Relaxed structures from a DFT study of Ru on Sc's site at the antiphase boundary on (111) in Al3Sc (Pm-3m); with a shift of 1/2[1-10]

They can include metastable forms, forms that only their symmetry keeps from distorting, and reference structures, such as a clean host or a free molecule. Many lattices were held, and may come from another functional. Learned potentials proposed many of the starting structures, and made any amorphous part.

A periodic cell with the fault and a point defect at one site (90 Al, 1 Ru and 29 Sc atoms), relaxed in r2SCAN:
120
Lattice="8.668 -5.0045 0 0 10.0089 0 -1.3233 -0.764 23.8089" pbc="T T T"
Ru 2.801 1.617 0.727
Sc 5.72 -3.371 1.207
Al 7.161 -0.866 1.209
Al 1.45 -0.778 1.214
Al 4.207 -0.777 1.214
Al 0.051 1.645 1.214
Al 5.603 1.645 1.215
Al 1.43 4.032 1.214
Al 4.226 4.03 1.215
Al 7.168 4.138 1.211
Sc -0.06 6.639 1.207
Al 2.83 6.634 1.209
Al 1.437 0.829 3.511
Al 4.221 0.831 3.519
Al 2.83 3.24 3.519
Al 7.183 -4.199 3.558
Sc 2.826 -1.755 3.576
Al 5.699 -1.69 3.559
Al 7.14 0.806 3.556
Sc -0.107 3.325 3.576
Sc 5.761 3.326 3.577
Al 1.385 5.78 3.559
Al 4.268 5.78 3.556
Al -0.045 8.32 3.558
Al 4.273 -2.534 5.934
Al 7.172 -2.534 5.938
Al 2.829 -0.036 5.912
Al 1.383 2.467 5.912
Al 4.283 2.473 5.915
Al 7.159 2.466 5.935
Al -0.058 4.967 5.934
Al 5.715 4.967 5.935
Al 1.391 7.478 5.938
Sc -0.066 -0.038 5.953
Sc 5.721 -0.037 5.955
Sc 2.828 4.974 5.955
Sc 5.718 -3.37 8.31
Al 1.38 -0.867 8.309
Al 4.289 -0.858 8.307
Al 7.156 -0.869 8.315
Al -0.061 1.628 8.309
Sc 2.832 1.635 8.277
Al 5.717 1.628 8.309
Al 1.401 4.143 8.307
Al 4.268 4.137 8.309
Al 7.179 4.145 8.314
Sc -0.06 6.638 8.31
Al 2.826 6.632 8.315
Sc 2.849 -1.696 10.587
Sc -0.044 3.315 10.587
Sc 5.738 3.313 10.587
Al 1.393 0.804 10.718
Al 7.171 0.806 10.729
Al 4.283 5.807 10.729
Al 7.185 -4.19 10.781
Al 5.742 -1.694 10.78
Al 4.293 0.815 10.773
Al 2.852 3.31 10.773
Al 1.404 5.82 10.78
Al -0.036 8.317 10.781
Al 4.37 -2.48 13.085
Al 0.049 0.028 13.132
Al 2.925 0.019 13.08
Al 5.829 0.029 13.132
Al 1.479 2.524 13.08
Al 7.261 2.526 13.085
Al 0.037 5.024 13.085
Al 2.94 5.034 13.132
Al 5.818 5.025 13.085
Sc 7.263 -2.479 13.285
Sc 4.373 2.525 13.28
Sc 1.484 7.529 13.285
Sc 4.395 -0.8 15.55
Sc 1.505 4.206 15.55
Al 5.824 -3.309 15.56
Al 1.508 -0.795 15.558
Al 7.285 -0.792 15.557
Al 0.066 1.703 15.558
Al 2.94 1.697 15.562
Al 5.847 1.703 15.556
Al 4.399 4.212 15.556
Sc 7.284 4.206 15.552
Al 0.046 6.698 15.56
Al 2.957 6.705 15.557
Al 7.284 -4.133 17.93
Al 2.941 -1.638 17.924
Al 5.843 -1.634 17.93
Sc 1.507 0.87 17.917
Al 4.396 0.874 17.928
Sc 7.286 0.87 17.916
Al 0.052 3.366 17.924
Al 2.955 3.37 17.928
Al 5.83 3.366 17.925
Al 1.506 5.877 17.93
Sc 4.397 5.875 17.916
Al 0.063 8.375 17.93
Al 4.403 -2.464 20.287
Sc 7.289 -2.466 20.304
Al 0.055 0.032 20.286
Al 2.961 0.032 20.286
Al 5.844 0.032 20.292
Al 1.508 2.548 20.286
Sc 4.395 2.538 20.306
Al 7.281 2.54 20.286
Al 0.068 5.045 20.287
Al 2.95 5.045 20.292
Al 5.84 5.035 20.286
Sc 1.509 7.546 20.304
Al 1.506 -0.797 22.636
Al 0.063 1.703 22.636
Al 2.942 1.698 22.645
Al 5.853 -3.299 22.67
Sc 4.418 -0.812 22.654
Al 7.289 -0.812 22.671
Al 5.823 1.707 22.672
Sc 1.506 4.232 22.654
Al 4.389 4.189 22.672
Sc 7.262 4.193 22.653
Al 0.07 6.719 22.67
Al 2.941 6.719 22.671

A periodic cell with the fault and a point defect at one site (90 Al, 1 Ru and 29 Sc atoms), relaxed in r2SCAN:
120
Lattice="8.668 -5.0045 0 0 10.0089 0 -1.3233 -0.764 23.8089" pbc="T T T"
Sc 5.72 -3.377 1.212
Al 1.387 -0.875 1.214
Al 4.275 -0.875 1.214
Al 7.163 -0.875 1.213
Al -0.058 1.628 1.214
Sc 2.832 1.628 1.21
Al 5.721 1.627 1.217
Al 1.386 4.13 1.214
Al 4.276 4.13 1.218
Al 7.166 4.13 1.217
Sc -0.058 6.632 1.212
Al 2.83 6.631 1.213
Al 7.163 -4.21 3.586
Sc 2.828 -1.708 3.572
Al 5.718 -1.712 3.587
Al 1.389 0.795 3.584
Al 4.274 0.794 3.587
Al 7.165 0.794 3.587
Sc -0.059 3.293 3.572
Al 2.831 3.294 3.587
Sc 5.721 3.296 3.584
Al 1.383 5.798 3.587
Al 4.276 5.798 3.587
Al -0.059 8.298 3.586
Al 4.277 -2.537 5.943
Al 7.169 -2.532 5.949
Al 2.83 -0.043 5.95
Al 1.384 2.462 5.95
Al -0.053 4.962 5.943
Al 1.398 7.464 5.949
Sc -0.065 -0.044 5.967
Sc 5.72 -0.03 5.968
Al 4.289 2.469 5.972
Al 7.164 2.465 5.964
Sc 2.84 4.959 5.969
Al 5.723 4.962 5.965
Sc 5.722 -3.346 8.316
Al 1.367 -0.874 8.335
Al 7.146 -0.852 8.329
Al 4.309 -0.847 8.337
Al -0.067 1.609 8.335
Sc 2.813 1.617 8.327
Al 5.729 1.652 8.343
Al 1.428 4.144 8.337
Al 4.303 4.123 8.345
Al 7.175 4.135 8.347
Sc -0.03 6.617 8.316
Al 2.842 6.602 8.329
Ru 5.765 3.317 10.316
Sc 2.868 -1.714 10.583
Sc -0.044 3.329 10.583
Al 1.401 0.801 10.729
Al 7.159 -4.271 10.763
Al 5.751 -1.697 10.773
Al 4.355 0.881 10.765
Al 7.117 0.93 10.768
Al 2.947 3.317 10.764
Al 4.372 5.685 10.769
Al 1.412 5.817 10.773
Al -0.112 8.323 10.762
Al 4.363 -2.488 13.049
Al 0.033 5.011 13.049
Al 0.06 0.027 13.094
Al 2.955 0.039 13.062
Al 5.842 -0.006 13.106
Al 1.518 2.527 13.062
Al 7.247 2.536 13.062
Al 5.826 4.999 13.065
Al 2.922 5.051 13.105
Sc 4.419 2.544 13.221
Sc 7.272 -2.522 13.256
Sc 1.459 7.547 13.255
Al 5.825 -3.322 15.54
Al 1.507 -0.803 15.533
Sc 4.394 -0.812 15.531
Al 7.283 -0.806 15.528
Al 0.065 1.694 15.534
Al 2.948 1.694 15.514
Al 5.835 1.686 15.538
Sc 1.502 4.198 15.531
Al 4.385 4.198 15.538
Sc 7.272 4.189 15.51
Al 0.042 6.693 15.54
Al 2.951 6.698 15.528
Al 7.284 -4.142 17.911
Al 2.945 -1.644 17.912
Al 5.841 -1.645 17.913
Sc 1.508 0.862 17.892
Al 4.396 0.865 17.912
Sc 7.284 0.858 17.899
Al 0.056 3.36 17.912
Al 2.955 3.362 17.912
Al 5.829 3.357 17.913
Al 1.503 5.869 17.913
Sc 4.392 5.866 17.899
Al 0.062 8.366 17.911
Al 4.398 -2.471 20.277
Sc 7.288 -2.474 20.291
Al 0.059 0.026 20.276
Al 2.954 0.027 20.276
Al 5.839 0.027 20.279
Al 1.507 2.533 20.276
Sc 4.397 2.53 20.296
Al 7.286 2.532 20.276
Al 0.066 5.032 20.277
Al 2.95 5.031 20.279
Al 5.843 5.031 20.276
Sc 1.509 7.536 20.291
Al 1.507 -0.806 22.65
Al 0.063 1.697 22.65
Al 5.84 -3.308 22.651
Sc 4.396 -0.805 22.655
Al 7.287 -0.806 22.651
Al 2.952 1.696 22.652
Al 5.841 1.696 22.652
Sc 1.508 4.198 22.655
Al 4.397 4.199 22.653
Sc 7.286 4.199 22.652
Al 0.062 6.7 22.651
Al 2.952 6.702 22.651

A periodic cell with the fault and a point defect at one site (90 Al, 1 Ru and 29 Sc atoms), relaxed in r2SCAN:
120
Lattice="8.668 -5.0045 0 0 10.0089 0 -1.3233 -0.764 23.8089" pbc="T T T"
Sc 5.72 -3.372 1.206
Al 1.387 -0.869 1.207
Al 4.274 -0.869 1.208
Al 7.167 -0.87 1.208
Al -0.058 1.635 1.207
Sc 2.831 1.634 1.205
Al 5.721 1.637 1.208
Al 1.385 4.135 1.208
Al 4.279 4.135 1.208
Al 7.165 4.136 1.209
Sc -0.059 6.639 1.207
Al 2.831 6.64 1.208
Al 7.157 -4.209 3.578
Sc 2.83 -1.7 3.564
Al 5.725 -1.71 3.577
Al 1.385 0.799 3.571
Al 4.275 0.798 3.575
Al 7.171 0.798 3.576
Sc -0.058 3.3 3.563
Al 2.829 3.302 3.573
Sc 5.713 3.297 3.568
Al 1.382 5.812 3.577
Al 4.277 5.811 3.576
Al -0.066 8.302 3.579
Sc -0.072 -0.042 5.946
Al 2.839 -0.032 5.921
Sc 5.743 -0.047 5.943
Al 1.386 2.477 5.915
Al 4.267 2.463 5.937
Al -0.053 4.957 5.949
Sc 2.831 4.996 5.943
Al 4.266 -2.523 5.951
Al 7.186 -2.528 5.954
Al 7.145 2.475 5.957
Al 5.716 4.95 5.957
Al 1.405 7.489 5.955
Ru 2.78 1.624 7.835
Sc 5.728 -3.369 8.309
Al 7.152 -0.861 8.31
Al 1.452 -0.781 8.305
Al 4.23 -0.765 8.314
Al 0.047 1.648 8.304
Al 5.606 1.635 8.314
Al 1.451 4.048 8.312
Al 4.219 4.037 8.314
Al 7.202 4.157 8.307
Sc -0.052 6.643 8.308
Al 2.831 6.623 8.311
Sc 2.85 -1.737 10.598
Al 1.462 0.843 10.624
Sc -0.079 3.336 10.597
Sc 5.793 3.344 10.592
Al 4.277 0.832 10.713
Al 7.165 0.82 10.705
Al 2.86 3.285 10.711
Al 1.403 5.811 10.749
Al 4.292 5.794 10.705
Al 7.214 -4.179 10.756
Al 5.735 -1.693 10.75
Al -0.012 8.335 10.755
Al 4.367 -2.483 13.077
Al 0.049 0.028 13.094
Al 2.908 0.015 13.059
Al 5.817 0.025 13.104
Al 1.467 2.51 13.058
Al 7.256 2.512 13.075
Al 0.033 5.023 13.076
Al 2.931 5.025 13.104
Al 5.804 5.028 13.075
Sc 4.354 2.514 13.242
Sc 7.255 -2.484 13.279
Sc 1.477 7.525 13.279
Sc 4.391 -0.802 15.543
Al 7.283 -0.792 15.548
Al 5.842 1.699 15.537
Sc 1.501 4.203 15.543
Al 4.393 4.21 15.537
Sc 7.283 4.205 15.527
Al 2.956 6.703 15.548
Al 5.822 -3.311 15.557
Al 1.507 -0.796 15.553
Al 0.065 1.703 15.553
Al 2.939 1.697 15.554
Al 0.044 6.697 15.557
Al 7.282 -4.135 17.919
Al 2.941 -1.639 17.917
Al 5.837 -1.634 17.923
Sc 1.506 0.869 17.915
Al 4.394 0.872 17.92
Sc 7.283 0.869 17.909
Al 0.051 3.366 17.917
Al 2.952 3.369 17.92
Al 5.827 3.364 17.911
Al 1.504 5.872 17.923
Sc 4.394 5.872 17.909
Al 0.06 8.373 17.919
Al 4.397 -2.462 20.28
Sc 7.287 -2.467 20.296
Al 0.059 0.034 20.284
Al 2.957 0.034 20.28
Al 5.839 0.034 20.284
Al 1.508 2.543 20.28
Sc 4.399 2.539 20.297
Al 7.287 2.543 20.279
Al 0.066 5.038 20.28
Al 2.95 5.039 20.284
Al 5.846 5.038 20.279
Sc 1.507 7.543 20.297
Al 5.841 -3.3 22.65
Al 0.063 6.708 22.65
Al 1.507 -0.802 22.652
Sc 4.398 -0.798 22.654
Al 7.286 -0.8 22.65
Al 0.06 1.705 22.652
Al 2.956 1.706 22.652
Al 5.842 1.705 22.651
Sc 1.509 4.207 22.654
Al 4.398 4.205 22.651
Sc 7.286 4.206 22.653
Al 2.951 6.708 22.65

A periodic cell with the fault and a point defect at one site (90 Al, 1 Ru and 29 Sc atoms), relaxed in r2SCAN:
120
Lattice="8.668 -5.0045 0 0 10.0089 0 -1.3233 -0.764 23.8089" pbc="T T T"
Sc 5.733 -3.36 1.212
Al 1.4 -0.854 1.23
Al 4.288 -0.858 1.206
Al 7.175 -0.859 1.21
Al -0.042 1.644 1.23
Sc 2.851 1.649 1.191
Al 5.737 1.646 1.216
Al 1.399 4.146 1.206
Al 4.291 4.149 1.216
Al 7.183 4.15 1.244
Sc -0.046 6.649 1.212
Al 2.842 6.647 1.21
Sc 2.882 -1.717 3.544
Sc -0.048 3.358 3.544
Al 5.748 -1.724 3.601
Al 1.376 0.797 3.607
Al 4.257 0.802 3.585
Al 7.182 0.834 3.598
Al 2.821 3.29 3.585
Sc 5.691 3.288 3.559
Al 1.379 5.844 3.601
Al 4.311 5.806 3.598
Al 7.244 -4.223 3.665
Al -0.038 8.389 3.666
Al 7.237 -2.641 5.929
Al 4.272 -2.533 5.931
Al 2.725 -0.029 5.909
Sc 5.725 -0.036 5.943
Al 1.335 2.378 5.909
Al 4.27 2.468 5.941
Al 7.161 2.512 5.941
Al 5.756 4.949 5.941
Al -0.059 4.969 5.931
Sc 2.83 4.98 5.943
Al 1.33 7.59 5.929
Ru -0.342 -0.2 6.358
Sc 5.671 -3.366 8.308
Al 4.258 -0.866 8.265
Al 7.155 -0.906 8.274
Al 1.337 -0.842 8.255
Al -0.062 1.581 8.254
Sc 2.844 1.643 8.323
Al 5.696 1.609 8.298
Al 1.377 4.123 8.264
Al 4.24 4.131 8.298
Sc -0.081 6.597 8.308
Al 2.792 6.652 8.275
Al 7.123 4.114 8.369
Sc 2.82 -1.687 10.551
Sc -0.052 3.287 10.551
Sc 5.708 3.297 10.582
Al 1.372 0.793 10.682
Al 7.16 0.779 10.73
Al 4.253 5.813 10.73
Al 7.16 -4.201 10.764
Al 5.72 -1.701 10.762
Al 4.272 0.801 10.776
Al 2.829 3.301 10.776
Al 1.385 5.806 10.762
Al -0.059 8.304 10.764
Al 4.36 -2.474 13.069
Al 0.049 0.03 13.108
Al 2.918 0.017 13.076
Al 5.815 0.024 13.123
Al 1.472 2.521 13.076
Al 7.251 2.519 13.071
Al 0.036 5.015 13.069
Al 2.927 5.027 13.123
Al 5.805 5.022 13.071
Sc 7.252 -2.481 13.264
Sc 4.364 2.521 13.278
Sc 1.476 7.524 13.264
Al 5.824 -3.308 15.549
Al 1.504 -0.793 15.543
Sc 4.393 -0.798 15.544
Al 7.284 -0.791 15.544
Al 0.064 1.702 15.543
Al 5.845 1.702 15.549
Sc 1.504 4.206 15.544
Al 4.396 4.214 15.549
Sc 7.282 4.206 15.536
Al 0.045 6.7 15.549
Al 2.956 6.706 15.544
Al 2.933 1.695 15.553
Al 7.287 -4.128 17.922
Al 2.946 -1.634 17.918
Al 5.848 -1.629 17.922
Sc 1.509 0.873 17.909
Al 4.4 0.878 17.924
Sc 7.291 0.874 17.907
Al 0.056 3.371 17.918
Al 2.958 3.375 17.924
Al 5.833 3.37 17.92
Al 1.512 5.882 17.922
Sc 4.4 5.88 17.907
Al 0.067 8.378 17.922
Al 4.405 -2.457 20.281
Sc 7.296 -2.456 20.294
Al 0.069 0.042 20.288
Al 2.962 0.044 20.281
Al 5.848 0.042 20.284
Al 1.517 2.547 20.281
Sc 4.407 2.547 20.298
Al 7.295 2.548 20.285
Al 0.073 5.047 20.281
Al 2.959 5.047 20.284
Al 5.852 5.048 20.285
Sc 1.519 7.55 20.294
Al 1.518 -0.791 22.649
Al 7.296 -0.788 22.647
Al 0.072 1.714 22.649
Al 2.966 1.715 22.646
Al 2.963 6.717 22.647
Al 5.852 -3.292 22.651
Sc 4.409 -0.788 22.658
Al 5.853 1.714 22.654
Sc 1.52 4.216 22.658
Al 4.409 4.215 22.654
Sc 7.296 4.215 22.68
Al 0.073 6.718 22.651

A periodic cell with the fault and a point defect at one site (90 Al, 1 Ru and 29 Sc atoms), relaxed in r2SCAN:
120
Lattice="8.668 -5.0045 0 0 10.0089 0 -1.3233 -0.764 23.8089" pbc="T T T"
Sc 5.737 -3.321 1.187
Al 1.373 -0.867 1.218
Al 4.284 -0.852 1.222
Al 7.169 -0.837 1.226
Al -0.061 1.621 1.219
Sc 2.811 1.619 1.212
Al 1.412 4.133 1.223
Sc -0.004 6.624 1.188
Al 2.861 6.621 1.228
Al 5.741 1.686 1.291
Al 4.342 4.12 1.299
Al 7.14 4.122 1.293
Al 7.14 -4.266 3.56
Sc 2.842 -1.711 3.553
Al 5.726 -1.713 3.563
Al 1.378 0.796 3.571
Al 4.253 0.785 3.573
Al 7.119 0.894 3.552
Ru 5.356 3.036 3.582
Sc -0.057 3.319 3.552
Al 2.83 3.288 3.577
Al 4.344 5.711 3.555
Al 1.382 5.813 3.564
Al -0.133 8.319 3.56
Al 7.106 2.516 5.809
Al 5.731 4.902 5.812
Al 4.287 -2.572 5.902
Al 7.163 -2.547 5.902
Sc 5.712 -0.075 5.93
Sc -0.026 -0.014 5.948
Al 2.833 -0.04 5.909
Al 1.385 2.476 5.908
Al 4.279 2.473 5.876
Al -0.085 4.999 5.901
Sc 2.788 4.988 5.934
Al 1.373 7.479 5.901
Al 7.166 4.139 8.243
Sc 5.725 -3.375 8.29
Al 1.375 -0.869 8.291
Al 4.292 -0.867 8.282
Al 7.155 -0.86 8.281
Al -0.066 1.627 8.292
Sc 2.827 1.634 8.283
Al 5.714 1.639 8.252
Al 4.275 4.131 8.253
Al 1.394 4.153 8.283
Sc -0.062 6.647 8.287
Al 2.831 6.628 8.283
Sc 5.742 3.317 10.535
Sc 2.855 -1.692 10.555
Sc -0.039 3.32 10.556
Al 1.401 0.81 10.718
Al 7.176 0.812 10.707
Al 4.29 5.81 10.709
Al 7.189 -4.187 10.763
Al 5.746 -1.689 10.765
Al 4.302 0.82 10.759
Al 2.86 3.317 10.759
Al 1.409 5.822 10.764
Al -0.032 8.32 10.763
Al 4.378 -2.476 13.067
Al 0.055 0.031 13.12
Al 2.938 0.023 13.066
Al 5.834 0.031 13.116
Al 1.489 2.533 13.066
Al 7.267 2.532 13.066
Al 0.045 5.029 13.067
Al 2.945 5.036 13.117
Al 5.827 5.027 13.067
Sc 7.272 -2.476 13.268
Sc 4.383 2.53 13.27
Sc 1.493 7.535 13.268
Al 5.834 -3.306 15.549
Al 1.516 -0.787 15.546
Sc 4.402 -0.794 15.538
Al 7.294 -0.787 15.546
Al 0.077 1.705 15.546
Al 5.855 1.706 15.548
Sc 1.514 4.207 15.538
Al 4.405 4.216 15.548
Sc 7.292 4.209 15.544
Al 0.055 6.704 15.549
Al 2.966 6.709 15.546
Al 2.945 1.699 15.551
Al 7.297 -4.128 17.926
Al 2.955 -1.632 17.919
Al 5.851 -1.627 17.924
Sc 1.519 0.875 17.91
Al 4.407 0.874 17.929
Sc 7.298 0.875 17.907
Al 0.065 3.373 17.919
Al 2.962 3.378 17.929
Al 5.845 3.373 17.927
Al 1.518 5.878 17.925
Sc 4.409 5.881 17.907
Al 0.075 8.381 17.926
Al 4.411 -2.453 20.28
Sc 7.301 -2.459 20.305
Al 0.078 0.043 20.286
Al 2.969 0.042 20.291
Al 5.85 0.041 20.289
Al 1.523 2.547 20.29
Sc 4.411 2.545 20.331
Al 7.298 2.549 20.284
Al 0.082 5.043 20.28
Al 2.962 5.042 20.289
Al 5.858 5.043 20.284
Sc 1.522 7.549 20.305
Al 5.856 -3.295 22.652
Al 1.519 -0.791 22.661
Sc 4.41 -0.79 22.668
Al 7.301 -0.795 22.654
Al 0.078 1.708 22.661
Al 2.971 1.712 22.692
Al 5.848 1.716 22.689
Sc 1.525 4.21 22.668
Al 4.412 4.202 22.689
Sc 7.298 4.212 22.653
Al 0.075 6.716 22.652
Al 2.963 6.715 22.653

A periodic cell with the fault and a point defect at one site (90 Al, 1 Ru and 29 Sc atoms), relaxed in r2SCAN:
120
Lattice="8.668 -5.0045 0 0 10.0089 0 -1.3233 -0.764 23.8089" pbc="T T T"
Ru 2.864 1.627 0.724
Sc 5.723 -3.369 1.203
Al 7.166 -0.865 1.204
Al 1.456 -0.774 1.211
Al 4.213 -0.776 1.209
Al 0.062 1.645 1.212
Al 5.614 1.648 1.208
Al 1.438 4.032 1.211
Al 4.234 4.034 1.209
Al 7.173 4.14 1.207
Sc -0.056 6.64 1.203
Al 2.835 6.636 1.204
Al 1.434 0.828 3.512
Al 4.219 0.832 3.51
Al 7.142 0.807 3.55
Al 2.83 3.24 3.514
Al 7.184 -4.198 3.555
Sc 2.827 -1.754 3.572
Al 5.701 -1.689 3.553
Sc -0.105 3.325 3.572
Sc 5.762 3.326 3.571
Al 1.388 5.781 3.555
Al 4.27 5.781 3.551
Al -0.043 8.32 3.555
Al 4.275 -2.534 5.93
Al 7.174 -2.534 5.935
Al 2.829 -0.035 5.908
Sc 5.722 -0.037 5.948
Al 1.384 2.468 5.908
Al 4.284 2.473 5.91
Al 7.161 2.466 5.93
Al -0.057 4.968 5.93
Sc 2.83 4.974 5.949
Al 5.716 4.968 5.93
Al 1.393 7.479 5.935
Sc -0.066 -0.038 5.95
Sc 5.721 -3.37 8.306
Al 1.382 -0.867 8.305
Al 4.291 -0.858 8.302
Al 7.159 -0.868 8.31
Al -0.059 1.629 8.305
Sc 2.833 1.635 8.273
Al 5.719 1.628 8.303
Al 1.403 4.144 8.302
Al 4.27 4.137 8.304
Al 7.182 4.145 8.31
Sc -0.058 6.638 8.306
Al 2.828 6.633 8.31
Sc 2.854 -1.694 10.583
Sc -0.039 3.316 10.583
Sc 5.743 3.314 10.582
Al 1.398 0.806 10.714
Al 7.175 0.807 10.724
Al 4.288 5.809 10.725
Al 7.19 -4.188 10.776
Al 5.747 -1.693 10.776
Al 4.298 0.816 10.768
Al 2.857 3.312 10.768
Al 1.409 5.821 10.776
Al -0.031 8.318 10.776
Al 4.377 -2.478 13.08
Al 0.056 0.03 13.127
Al 2.933 0.021 13.076
Al 5.837 0.03 13.126
Al 1.487 2.526 13.076
Al 7.268 2.528 13.08
Al 0.045 5.026 13.08
Al 2.947 5.036 13.126
Al 5.826 5.026 13.08
Sc 7.27 -2.478 13.28
Sc 4.381 2.527 13.275
Sc 1.492 7.531 13.28
Sc 4.404 -0.797 15.545
Sc 1.514 4.208 15.545
Sc 7.294 4.208 15.547
Al 5.833 -3.307 15.556
Al 1.518 -0.792 15.553
Al 7.295 -0.79 15.552
Al 0.075 1.706 15.553
Al 2.949 1.7 15.557
Al 5.857 1.706 15.551
Al 4.408 4.215 15.551
Al 0.055 6.701 15.556
Al 2.966 6.708 15.552
Al 7.295 -4.129 17.926
Al 2.952 -1.635 17.92
Al 5.854 -1.631 17.926
Sc 1.517 0.873 17.914
Al 4.406 0.876 17.924
Sc 7.297 0.873 17.912
Al 0.062 3.369 17.92
Al 2.965 3.373 17.924
Al 5.841 3.369 17.92
Al 1.517 5.88 17.926
Sc 4.408 5.878 17.912
Al 0.074 8.378 17.926
Al 4.414 -2.461 20.283
Sc 7.302 -2.464 20.301
Al 0.066 0.035 20.285
Al 2.973 0.036 20.28
Al 5.856 0.034 20.287
Sc 4.408 2.542 20.299
Al 7.293 2.543 20.281
Al 1.52 2.551 20.282
Al 0.078 5.048 20.283
Al 2.961 5.049 20.287
Al 5.852 5.04 20.281
Sc 1.519 7.549 20.301
Al 1.515 -0.793 22.633
Al 0.079 1.701 22.64
Al 2.959 1.706 22.629
Sc 7.27 4.194 22.648
Al 5.865 -3.297 22.667
Sc 4.427 -0.809 22.65
Al 7.3 -0.812 22.668
Al 5.835 1.709 22.666
Sc 1.516 4.234 22.651
Al 4.4 4.194 22.667
Al 0.079 6.721 22.667
Al 2.95 6.722 22.667
